Relaxed structures from a DFT study of the asymmetric 34.3° tilt grain boundary about [110], (-6 6 5)/(1 -1 -3) in CsCl-type NiAl

They can include metastable forms and reference structures, such as a clean host or a free molecule. Learned potentials proposed many of the starting structures, and made any amorphous part.

A form of the boundary (175 Al and 175 Ni atoms), relaxed in r2SCAN:
350
Lattice="4.05 0 -0.0005 2.025 20.0461 0.0091 -2.0105 -3.8643 51.3649" pbc="T T T"
Al 2.025 0 0
Ni 4.05 8.273 0.171
Al 2.025 16.532 0.262
Ni 2.025 4.758 0.476
Al 4.05 13.016 0.544
Ni 4.05 1.241 0.744
Al 2.025 9.508 0.88
Ni 4.05 17.772 0.998
Al 4.05 6.001 1.201
Ni 2.025 14.252 1.261
Al 2.025 2.488 1.476
Ni 4.05 10.743 1.58
Al 2.025 19.02 1.734
Ni 2.025 7.243 1.919
Al 4.05 15.502 1.99
Ni 4.05 3.733 2.21
Al 2.025 11.984 2.288
Ni 2.025 0.222 2.48
Al 4.05 8.479 2.633
Ni 2.025 16.748 2.735
Al 2.025 4.975 2.942
Ni 4.05 13.221 3.003
Al 4.05 1.467 3.22
Ni 2.025 9.717 3.346
Al 4.05 18 3.47
Ni 4.05 6.218 3.675
Al 2.025 14.472 3.712
Ni 2.024 2.712 3.954
Al 4.05 10.955 4.033
Ni 2.024 19.25 4.209
Al 2.025 7.456 4.387
Ni 4.049 15.725 4.448
Al 4.05 3.947 4.684
Ni 2.024 12.197 4.739
Al 2.024 0.441 4.961
Ni 4.05 8.702 5.105
Al 2.024 16.973 5.202
Ni 2.025 5.186 5.418
Al 4.05 13.442 5.453
Ni -0.001 1.68 5.707
Al 2.025 9.933 5.829
Ni 4.049 18.212 5.941
Al 4.049 6.433 6.145
Ni 2.025 14.684 6.138
Al 2.025 2.922 6.436
Ni 4.05 11.175 6.46
Al 2.024 19.457 6.688
Ni 2.024 7.674 6.85
Al 4.05 15.932 6.899
Ni 4.05 4.161 7.151
Al 2.024 12.396 7.203
Ni 2.025 0.658 7.449
Al 4.049 8.918 7.577
Ni 2.025 17.176 7.692
Al 2.024 5.413 7.894
Ni 4.05 13.629 7.898
Al 0 1.904 8.203
Ni 2.024 10.146 8.363
Al 4.05 18.429 8.415
Al 2.025 14.868 8.538
Ni 4.05 6.663 8.62
Ni 2.025 3.157 8.916
Al 4.049 11.377 8.877
Ni 0 -0.381 9.159
Al 2.024 7.9 9.309
Ni 4.05 16.141 9.346
Al 4.05 4.399 9.619
Ni 2.024 12.588 9.707
Al 2.025 0.886 9.929
Ni 4.049 9.176 10.051
Al 2.024 17.4 10.204
Ni 2.025 5.662 10.393
Al 4.049 13.885 10.379
Ni 0 2.134 10.743
Ni 2.024 15.079 10.822
Ni 4.05 18.619 10.873
Al 2.024 10.339 11.017
Al 4.05 6.91 11.165
Ni 4.049 11.684 11.175
Al 2.025 3.41 11.401
Al 0 -0.176 11.577
Ni 2.025 8.025 11.685
Al 4.05 16.282 11.773
Ni 4.05 4.601 12.007
Al 2.025 12.985 12.226
Ni 2.025 1.231 12.416
Ni 4.05 9.121 12.559
Al 2.025 5.907 12.886
Ni 2.025 17.764 13.013
Ni 2.024 15.387 13.121
Al 0 2.55 13.361
Al 4.05 11.289 13.383
Al 4.05 18.972 13.356
Ni 4.05 13.686 13.587
Ni 0 0.231 13.847
Ni 2.025 3.687 13.896
Al 2.026 9.309 13.885
Ni 4.05 5.154 14.335
Al 4.05 16.159 14.273
Al 4.05 7.504 14.58
Ni 2.025 11.812 14.581
Al 2.025 1.229 14.868
Al 2.025 14.13 15.029
Ni 4.051 9.853 15.259
Ni 2.025 16.507 15.508
Al 2.025 5.598 15.594
Al -0.001 -1.151 15.664
Al 4.05 12.364 15.84
Ni 2.025 8.076 16.091
Ni 0 1.269 16.226
Al -0.001 3.719 16.273
Ni 4.05 14.792 16.312
Al 2.026 10.483 16.6
Al 4.05 17.226 16.715
Ni 4.05 6.2 16.833
Ni 2.025 -0.375 17.044
Ni 2.025 12.931 17.128
Al 2.025 2.041 17.418
Al 4.051 8.645 17.394
Al 2.025 15.36 17.606
Ni 2.025 4.46 17.816
Ni 4.051 11.064 17.916
Ni 2.025 17.839 17.883
Al 2.026 6.855 18.222
Al 0 0.186 18.354
Al 4.051 13.519 18.422
Ni 0.001 2.662 18.584
Ni 2.026 9.264 18.742
Ni 4.05 15.965 18.865
Al 0.001 5.059 19.076
Al 2.027 11.691 19.236
Al 4.051 18.418 19.219
Ni 2.025 0.809 19.611
Ni 4.052 7.468 19.553
Ni 2.026 14.122 19.713
Al 2.026 3.243 19.973
Al 4.052 9.884 20.064
Al 2.026 16.596 20.108
Ni 2.027 5.67 20.406
Ni 0.001 -1.02 20.499
Ni 4.052 12.316 20.56
Al 0.001 1.435 20.868
Al 2.027 8.08 20.892
Al 4.052 14.754 20.995
Ni 0.001 3.857 21.264
Ni 2.028 10.499 21.38
Ni 4.052 17.199 21.394
Al 0.002 6.274 21.73
Al 2.027 -0.404 21.78
Al 2.028 12.928 21.855
Ni 2.027 2.034 22.154
Ni 4.053 8.698 22.228
Ni 2.028 15.369 22.277
Al 2.028 4.46 22.584
Al 4.053 11.116 22.696
Al 2.028 17.816 22.674
Ni 2.028 6.879 23.036
Ni 0.003 0.215 23.068
Ni 4.053 13.552 23.157
Al 0.003 2.65 23.456
Al 2.028 9.301 23.532
Al 4.054 15.99 23.56
Ni 0.004 5.077 23.906
Ni 2.028 -1.617 23.956
Ni 2.029 11.726 24.003
Al 2.028 0.827 24.343
Al 0.003 7.492 24.368
Al 2.029 14.16 24.441
Ni 2.029 3.259 24.758
Ni 4.054 9.914 24.848
Ni 2.029 16.599 24.85
Al 0.004 -1.005 25.236
Al 2.029 5.684 25.206
Al 4.054 12.339 25.307
Ni 0.004 1.434 25.638
Ni 2.029 8.103 25.683
Ni 4.055 14.772 25.729
Al 0.004 3.867 26.059
Al 4.055 17.211 26.13
Al 2.029 10.522 26.16
Ni 2.029 -0.393 26.517
Ni 0.004 6.291 26.519
Ni 2.03 12.947 26.609
Al 2.03 2.046 26.925
Al 4.055 8.713 26.999
Al 2.03 15.379 27.023
Ni 2.03 4.48 27.364
Ni 2.03 17.823 27.41
Ni 4.055 11.129 27.46
Al 0.005 0.216 27.806
Al 2.03 6.905 27.834
Al 4.055 13.556 27.91
Ni 0.005 2.654 28.21
Ni 2.031 9.327 28.33
Ni 4.056 15.991 28.299
Al 2.031 -1.61 28.693
Al 0.005 5.09 28.67
Al 2.031 11.746 28.782
Ni 2.03 0.837 29.089
Ni 0.006 7.507 29.139
Ni 2.031 14.172 29.213
Al 2.031 3.277 29.511
Al 4.056 9.931 29.636
Al 2.031 16.61 29.586
Ni 0.006 -0.994 29.973
Ni 2.031 5.706 29.987
Ni 4.057 12.349 30.102
Al 0.006 1.452 30.371
Al 2.031 8.126 30.474
Al 4.057 14.77 30.498
Ni 0.006 3.89 30.806
Ni 4.057 17.225 30.867
Ni 2.032 10.536 30.961
Al 2.032 -0.39 31.258
Al 0.007 6.322 31.302
Al 2.032 12.963 31.394
Ni 2.032 2.084 31.653
Ni 0.007 8.738 31.814
Ni 2.033 15.397 31.755
Al 0.008 -2.212 32.147
Al 2.032 4.514 32.13
Al 4.058 11.147 32.29
Ni 0.008 0.241 32.501
Ni 2.033 6.942 32.625
Ni 4.058 13.544 32.783
Al 0.008 2.687 32.945
Al 4.058 16.02 33.013
Al 2.033 9.35 33.145
Ni 2.034 -1.633 33.483
Ni 0.008 5.142 33.451
Ni 2.033 11.746 33.55
Al 2.033 0.846 33.76
Al 2.033 14.165 33.949
Al 0.008 7.561 33.972
Ni 2.033 3.275 34.239
Ni 2.034 16.581 34.323
Ni 0.009 10.006 34.534
Al 0.009 -1.02 34.651
Al 2.033 5.723 34.767
Ni 0.008 1.414 35.054
Al 4.059 12.487 35.093
Ni 4.058 14.937 35.141
Ni 2.033 8.13 35.275
Al 0.008 3.842 35.527
Al 4.059 17.357 35.703
Al 2.033 10.607 35.772
Ni 2.033 -0.301 35.858
Ni 0.008 6.353 36.108
Al 2.034 2.076 36.338
Al 2.033 14.977 36.498
Ni 2.033 4.394 36.785
Al 0.008 8.702 36.787
Ni 0.008 11.052 37.032
Al 0.009 0.047 37.093
Al 2.033 6.897 37.482
Ni 2.034 12.518 37.47
Ni 4.059 15.974 37.519
Ni 0.008 2.52 37.779
Al 0.008 -2.766 38.01
Al 0.008 4.917 37.983
Al 4.059 13.656 38.005
Ni 2.034 0.819 38.246
Ni 2.033 -1.559 38.354
Al 2.033 10.299 38.48
Ni 0.008 7.085 38.808
Ni 2.034 14.974 38.95
Al 2.034 3.221 39.14
Ni 0.009 11.605 39.359
Al 0.009 -0.076 39.594
Ni 2.034 8.18 39.681
Al 4.059 16.381 39.79
Al 2.034 12.796 39.966
Ni 0.01 4.521 40.192
Al 0.009 9.295 40.201
Al 2.035 5.867 40.349
Ni 0.009 -2.413 40.493
Ni 2.035 1.127 40.544
Ni 4.059 14.072 40.624
Al 0.01 2.32 40.988
Ni 2.033 10.544 40.974
Al 2.034 -1.194 41.162
Ni 0.009 7.03 41.315
Al 2.034 15.32 41.437
Ni 2.035 3.618 41.66
Al 0.008 11.807 41.748
Ni 0.009 0.064 42.02
Al 2.034 8.306 42.057
Ni 4.059 16.587 42.207
Al 0.009 4.829 42.49
Ni 2.033 13.049 42.451
Ni 0.009 9.543 42.746
Al 2.034 1.337 42.829
Al 0.009 -2.223 42.951
Ni 2.034 6.06 43.003
Al 4.059 14.302 43.163
Ni 0.009 2.577 43.469
Al 2.034 10.792 43.473
Ni 2.033 -0.971 43.674
Al 0.009 7.287 43.789
Ni 2.033 15.548 43.917
Al 2.034 3.81 44.163
Ni 0.009 12.045 44.216
Al 0.009 0.274 44.468
Ni 2.034 8.531 44.517
Al 2.034 -3.251 44.678
Ni 0.009 5.031 44.906
Al 2.034 13.284 44.93
Ni 2.034 1.522 45.228
Al 0.009 9.773 45.222
Ni 0.009 -2.007 45.425
Al 2.034 6.273 45.537
Ni 4.059 14.525 45.66
Al 0.009 2.764 45.913
Ni 2.034 11.02 45.948
Al 2.034 -0.767 46.164
Ni 0.009 7.504 46.261
Al 2.034 15.765 46.406
Ni 2.034 4.009 46.627
Al 0.009 12.259 46.682
Ni 0.009 0.481 46.919
Al 2.034 8.75 46.979
Ni 2.034 -3.045 47.157
Al 0.009 5.25 47.333
Ni 2.034 13.494 47.413
Al 2.034 1.734 47.655
Ni 0.009 9.987 47.692
Al 0.009 -1.794 47.896
Ni 2.034 6.488 48.02
Al 0.009 14.739 48.146
Ni 0.008 2.985 48.363
Al 2.034 11.231 48.424
Ni 2.034 -0.542 48.631
Al 0.009 7.727 48.733
Ni 2.034 15.984 48.886
Al 2.034 4.222 49.079
Ni 0.009 12.473 49.156
Al 0.009 0.704 49.377
Ni 2.034 8.963 49.447
Al 2.034 -2.814 49.632
Ni 0.009 5.463 49.786
Al 2.034 13.718 49.891
Ni 2.034 1.953 50.106
Al 0.008 10.205 50.166
Ni 0.008 -1.567 50.368
Al 2.034 6.698 50.486
Ni 0.008 14.965 50.622
Al 0.009 3.19 50.823
Ni 2.033 11.448 50.891
Al 2.034 -0.326 51.105
Ni 0.008 7.933 51.196

A form of the boundary (175 Al and 175 Ni atoms), relaxed in r2SCAN:
350
Lattice="4.05 0 -0.0003 2.025 20.0461 0.0021 -2.009 -2.5529 51.4055" pbc="T T T"
Al 2.025 0 0
Ni 4.05 8.279 0.207
Al 2.025 16.513 0.199
Ni 2.025 4.781 0.546
Al 4.05 13.002 0.497
Ni 4.05 1.25 0.77
Al 2.025 9.513 0.89
Ni 4.05 17.757 0.946
Ni 2.025 14.237 1.199
Al 4.05 6.021 1.266
Al 2.025 2.507 1.52
Ni 4.05 10.742 1.576
Al 2.025 19.011 1.697
Al 4.05 15.482 1.922
Ni 2.025 7.266 1.976
Ni 4.05 3.764 2.276
Al 2.025 11.974 2.26
Ni 2.025 0.224 2.47
Al 4.05 8.489 2.672
Ni 2.025 16.723 2.667
Al 2.025 5.005 3.019
Ni 4.05 13.204 2.956
Al 4.05 1.484 3.237
Ni 2.025 9.713 3.371
Al 4.05 17.985 3.404
Al 2.025 14.45 3.654
Ni 4.05 6.251 3.754
Ni 2.025 2.738 3.993
Al 4.05 10.949 4.03
Ni 2.025 19.243 4.149
Ni 4.05 15.701 4.37
Al 2.025 7.467 4.466
Ni 2.025 12.176 4.715
Al 4.05 3.982 4.753
Al 2.025 0.454 4.935
Al 2.025 16.959 5.123
Ni 4.05 8.704 5.152
Al 4.05 13.43 5.401
Ni 2.025 5.217 5.528
Ni 0 1.705 5.723
Ni 4.05 18.202 5.847
Al 2.025 9.927 5.863
Ni 2.026 14.681 6.073
Al 4.05 6.453 6.26
Ni 4.05 11.169 6.45
Al 2.025 2.943 6.469
Al 2.025 19.454 6.583
Al 4.05 15.932 6.812
Ni 2.025 7.691 6.963
Ni 4.05 4.168 7.246
Al 2.025 12.402 7.173
Ni 2.025 0.675 7.42
Al 4.05 8.925 7.646
Ni 2.026 17.175 7.606
Ni 4.051 13.658 7.826
Al 2.025 5.445 8.018
Al 0 1.899 8.264
Al 4.05 18.417 8.312
Ni 2.025 10.162 8.398
Al 2.026 14.889 8.463
Ni 4.051 6.687 8.813
Ni 0 -0.434 8.939
Ni 2.025 3.147 8.915
Al 4.05 11.417 8.852
Ni 4.051 16.166 9.26
Al 2.025 7.96 9.474
Al 4.051 4.354 9.709
Ni 2.025 12.633 9.672
Al 2.026 0.858 9.886
Ni 4.05 9.247 10.102
Al 2.026 17.454 10.154
Al 4.05 13.903 10.272
Ni 2.026 5.75 10.53
Ni 2.025 15.111 10.745
Ni 4.051 18.551 10.755
Al 2.025 10.427 11.036
Ni 4.049 11.736 11.146
Ni 0.001 -0.158 11.264
Ni 0.001 2.198 11.268
Al 2.026 3.431 11.449
Al 4.05 7.051 11.392
Al 4.051 16.218 11.661
Ni 2.025 8.164 11.94
Ni 4.05 4.713 12.024
Al 2.026 13.2 12.183
Al 2.026 0.419 12.424
Ni 4.051 9.505 12.579
Al 2.026 5.753 13.023
Ni 2.026 15.888 13.001
Al 2.025 18.315 13.011
Al 4.052 11.748 13.399
Ni 4.051 14.196 13.557
Ni 0.001 0.684 13.69
Al 0.001 3.132 13.751
Al 2.026 9.835 13.918
Al 4.051 16.606 14.204
Ni 4.051 5.552 14.444
Al 4.05 7.981 14.509
Ni 2.027 12.418 14.549
Ni 4.051 19.065 14.525
Al 2.026 1.45 14.894
Al 2.026 14.757 15.017
Ni 2.026 3.895 15.209
Ni 4.051 10.353 15.28
Ni 2.026 17.266 15.315
Al 2.026 6.308 15.656
Al 0.001 -0.389 15.808
Al 4.052 12.949 15.817
Ni 0.001 2.099 16.037
Ni 2.026 8.703 16.147
Ni 4.051 15.378 16.311
Al 0.001 4.467 16.565
Al 2.026 11.103 16.599
Al 4.051 17.838 16.67
Ni 4.051 6.925 16.853
Ni 2.026 0.226 17.09
Ni 2.026 13.536 17.113
Al 2.026 2.668 17.412
Al 4.052 9.3 17.457
Al 2.027 16.01 17.535
Ni 2.026 5.09 17.851
Ni 4.052 11.72 17.939
Ni 2.027 18.436 17.943
Al 0.002 0.856 18.319
Al 2.027 7.502 18.281
Al 4.052 14.16 18.412
Ni 0.001 3.274 18.719
Ni 2.027 9.924 18.775
Ni 4.053 16.622 18.827
Al 0.002 5.71 19.134
Al 2.028 12.345 19.248
Al 4.053 19.059 19.232
Ni 2.028 1.455 19.609
Ni 4.052 8.119 19.614
Ni 2.028 14.781 19.68
Al 2.028 3.885 20.021
Al 4.053 10.538 20.091
Al 2.028 17.23 20.111
Ni 0.003 -0.37 20.512
Ni 2.028 6.309 20.45
Ni 4.053 12.97 20.568
Al 0.004 2.067 20.905
Al 2.029 8.726 20.928
Al 4.054 15.407 20.98
Ni 0.004 4.502 21.332
Ni 2.029 11.149 21.39
Ni 4.054 17.849 21.399
Al 2.029 0.243 21.795
Al 0.004 6.918 21.773
Al 2.029 13.586 21.846
Ni 2.029 2.676 22.195
Ni 4.055 9.345 22.252
Ni 2.03 16.016 22.271
Al 2.029 5.105 22.63
Al 4.054 11.766 22.704
Al 2.029 18.459 22.682
Ni 0.005 0.853 23.088
Ni 2.029 7.529 23.082
Ni 4.055 14.201 23.145
Al 0.005 3.284 23.5
Al 2.03 9.953 23.551
Al 4.055 16.635 23.563
Ni 0.005 5.713 23.941
Ni 2.03 -0.976 23.964
Ni 2.03 12.381 24
Al 2.03 1.463 24.377
Al 0.005 8.138 24.396
Al 2.03 14.813 24.44
Ni 2.03 3.893 24.794
Ni 4.055 10.566 24.858
Ni 2.03 17.249 24.861
Al 2.031 6.321 25.244
Al 0.006 -0.363 25.261
Al 4.056 12.994 25.305
Ni 0.006 2.074 25.674
Ni 2.031 8.75 25.703
Ni 4.056 15.425 25.731
Al 0.006 4.505 26.101
Al 4.056 17.862 26.145
Al 2.031 11.178 26.161
Ni 2.031 0.25 26.545
Ni 0.006 6.933 26.547
Ni 2.031 13.606 26.612
Al 2.031 2.686 26.965
Al 4.057 9.361 27.01
Al 2.031 16.036 27.029
Ni 2.032 5.118 27.406
Ni 2.032 18.475 27.442
Ni 4.056 11.786 27.465
Al 0.007 0.864 27.842
Al 2.032 7.546 27.854
Al 4.057 14.215 27.906
Ni 0.007 3.298 28.26
Ni 2.032 9.97 28.324
Ni 4.057 16.646 28.317
Al 2.032 -0.96 28.724
Al 0.007 5.733 28.702
Al 2.032 12.394 28.775
Ni 2.032 1.483 29.135
Ni 0.007 8.154 29.154
Ni 2.033 14.823 29.211
Al 2.033 3.913 29.56
Al 4.058 10.581 29.632
Al 2.033 17.256 29.611
Ni 0.008 -0.35 30.007
Ni 2.033 6.35 30.015
Ni 4.058 12.997 30.074
Al 0.008 2.092 30.426
Al 2.033 8.773 30.477
Al 4.058 15.432 30.501
Ni 0.008 4.529 30.837
Ni 4.058 17.869 30.893
Ni 2.034 11.19 30.955
Al 2.033 0.269 31.294
Al 0.008 6.961 31.315
Al 2.034 13.614 31.384
Ni 2.034 2.718 31.726
Ni 0.01 9.38 31.791
Ni 2.034 16.044 31.797
Al 0.009 -1.56 32.173
Al 2.034 5.154 32.157
Al 4.059 11.789 32.272
Ni 0.009 0.877 32.579
Ni 2.034 7.575 32.63
Ni 4.06 14.225 32.687
Al 0.009 3.339 32.994
Al 2.035 9.997 33.125
Al 4.06 16.643 33.086
Ni 2.035 -0.937 33.463
Ni 0.009 5.779 33.467
Ni 2.035 12.409 33.555
Al 2.035 1.489 33.87
Al 0.01 8.199 33.949
Al 2.035 14.831 33.993
Ni 2.035 3.963 34.293
Ni 2.036 17.273 34.315
Ni 0.01 10.574 34.552
Al 0.01 -0.339 34.736
Al 2.035 6.396 34.806
Al 4.061 13.032 34.84
Ni 0.01 2.121 35.095
Ni 2.036 8.796 35.259
Ni 4.061 15.4 35.369
Al 0.01 4.55 35.588
Al 4.061 17.888 35.598
Al 2.036 11.191 35.749
Ni 2.036 0.233 36.09
Ni 0.011 7.146 36.126
Ni 2.036 13.604 36.197
Al 2.035 2.742 36.388
Al 2.036 16.049 36.512
Ni 0.011 -1.566 36.881
Ni 2.035 5.081 36.857
Al 0.012 9.518 36.897
Ni 0.01 11.947 36.961
Al 0.011 0.893 37.202
Al 2.036 7.664 37.487
Al 4.061 14.367 37.654
Ni 4.06 16.815 37.716
Ni 0.011 3.303 37.849
Al 0.01 5.751 38.007
Al 2.037 -0.816 38.394
Ni 2.036 1.611 38.405
Al 2.036 11.746 38.383
Ni 0.011 7.994 38.827
Al 2.035 17.08 38.981
Al 2.035 4.299 39.223
Ni 0.011 12.786 39.382
Ni 2.036 9.335 39.466
Al 0.011 1.281 39.745
Al 0.011 10.448 40.014
Al 2.036 14.068 39.956
Ni 4.061 15.301 40.138
Ni 4.06 17.657 40.141
Ni 0.012 5.763 40.26
Al 2.037 7.072 40.369
Ni 0.011 -1.052 40.651
Ni 2.036 2.388 40.66
Ni 2.036 11.749 40.876
Al 0.011 3.596 41.133
Al 2.036 0.045 41.251
Ni 0.012 8.252 41.303
Al 2.036 16.641 41.52
Ni 2.037 4.866 41.734
Al 0.011 13.145 41.696
Al 2.036 9.539 41.931
Ni 0.011 1.333 42.146
Ni 2.036 14.352 42.491
Ni 4.062 17.933 42.467
Al 0.011 6.082 42.554
Ni 0.011 10.812 42.592
Al 2.036 2.61 42.942
Ni 2.036 7.337 43.007
Al 0.012 -0.918 43.094
Al 4.062 15.6 43.142
Al 2.037 12.054 43.387
Ni 0.011 3.841 43.58
Ni 2.036 0.324 43.8
Al 0.012 8.574 43.76
Ni 2.036 16.824 43.986
Al 2.037 5.097 44.233
Ni 0.012 13.331 44.16
Ni 2.037 9.808 44.443
Al 0.012 1.567 44.594
Al 2.037 -1.955 44.822
Al 2.037 14.556 44.936
Ni 0.011 6.33 44.956
Al 0.012 11.046 45.146
Ni 2.036 2.818 45.332
Al 2.037 7.572 45.543
Ni 0.011 -0.703 45.559
Ni 4.061 15.794 45.682
Ni 2.037 12.282 45.878
Al 0.011 4.069 46.004
Al 2.037 0.54 46.282
Ni 0.012 8.796 46.254
Al 2.037 17.045 46.471
Ni 2.036 5.323 46.691
Al 0.012 13.517 46.653
Al 2.037 10.032 46.939
Ni 0.012 1.798 47.036
Ni 2.037 -1.744 47.257
Al 0.011 6.55 47.376
Ni 2.037 14.761 47.413
Ni 0.012 11.248 47.651
Al 2.037 3.049 47.752
Al 0.012 -0.486 48.002
Ni 2.036 7.786 48.035
Al 0.012 16.015 48.169
Al 2.037 12.494 48.386
Ni 0.012 4.295 48.45
Ni 2.037 0.776 48.739
Al 0.011 9.01 48.734
Ni 2.037 17.275 48.935
Al 2.037 5.525 49.145
Ni 0.012 13.735 49.129
Ni 2.037 10.233 49.43
Al 0.012 2.017 49.484
Al 2.037 -1.512 49.709
Ni 0.012 6.757 49.83
Al 2.037 14.992 49.886
Al 0.012 11.478 50.14
Ni 2.037 3.262 50.206
Ni 0.012 -0.258 50.459
Al 2.036 7.986 50.516
Ni 0.012 16.249 50.635
Al 0.012 4.497 50.909
Ni 2.036 12.718 50.86
Al 2.037 0.986 51.206
Ni 0.012 9.22 51.199
